Relaxed surfaces of Be3ZnSe4 (I-42m)

Miller indices refer to the conventional cell with roughly a = 5.3 Å, c = 10.5 Å. A slab's termination, or an adsorbate's site, needn't be the most stable one. Unless it was free, the lattice is the bulk crystal's, which may come from another functional.

A (110) slab (9 Be, 12 Se and 3 Zn atoms), relaxed in r2SCAN+rVV10 with the first 8 atoms held:
24
Lattice="6.4453 0 0 -2.1232 6.0855 0 0 0 23.3848" pbc="T T F"
Zn 0 0 10.702
Se 2.27 0.817 10.702
Be 2.161 3.043 10.702
Se 4.298 3.673 10.702
Se 1.038 3.84 12.454
Be 3.223 0 12.568
Be -1.062 3.043 12.568
Se 5.322 0.798 12.683
Se 2.21 0.56 6.873
Se 4.522 3.814 6.873
Zn 2.446 2.84 7.371
Be -1.828 5.875 7.413
Se 5.319 0.8 8.691
Be 3.205 0.007 8.787
Be 5.372 3.057 8.787
Se 1.02 3.853 8.963
Se 2.123 0.658 14.415
Se 4.4 3.864 14.415
Be 6.425 0.015 14.506
Zn 2.109 3.08 14.526
Be -0.776 2.868 15.872
Be 1.359 5.874 15.872
Se 5.388 0.751 16.345
Se 1.033 3.844 16.568

A (102) slab (18 Be, 24 Se and 6 Zn atoms), relaxed in r2SCAN+rVV10:
48
Lattice="5.278 0 0 0 14.8956 0 0 0 23.4543" pbc="T T F"
Se 3.764 3.745 6.814
Se 4.09 0.151 6.93
Se 3.968 7.403 7.044
Se 4.019 11.002 6.965
Be 2.925 1.878 7.499
Be 2.909 5.593 7.515
Be 2.931 9.232 7.548
Zn 2.944 13.045 7.454
Zn 5.166 3.72 8.794
Se 1.186 9.293 8.84
Be 5.195 11.141 8.848
Be 5.222 7.426 8.886
Be 5.192 14.884 8.863
Se 1.308 1.758 8.954
Se 1.325 5.665 8.969
Se 1.151 13.005 9.019
Se 3.802 14.884 10.671
Be 2.565 1.85 10.815
Be 2.578 5.553 10.845
Se 3.979 7.319 10.795
Zn 2.573 9.286 10.838
Se 3.981 11.25 10.765
Be 2.558 13.002 10.808
Se 3.83 3.687 10.854
Be 5.217 3.699 12.609
Se 1.191 5.565 12.6
Be 5.204 7.402 12.639
Be 5.197 11.146 12.647
Zn 5.212 14.862 12.616
Se 1.34 1.934 12.66
Se 1.343 12.898 12.69
Se 1.163 9.264 12.783
Se 3.79 11.143 14.436
Se 3.964 3.587 14.486
Se 3.947 7.494 14.501
Be 2.583 1.826 14.568
Be 2.553 9.264 14.592
Be 2.556 13.008 14.606
Se 3.825 14.855 14.614
Zn 2.527 5.532 14.66
Be 0.292 0.02 15.907
Be 0.27 3.659 15.94
Be 0.286 7.374 15.955
Zn 0.305 11.103 16
Se 1.329 1.85 16.411
Se 1.451 9.102 16.524
Se 1.38 13.146 16.49
Se 1.125 5.507 16.64
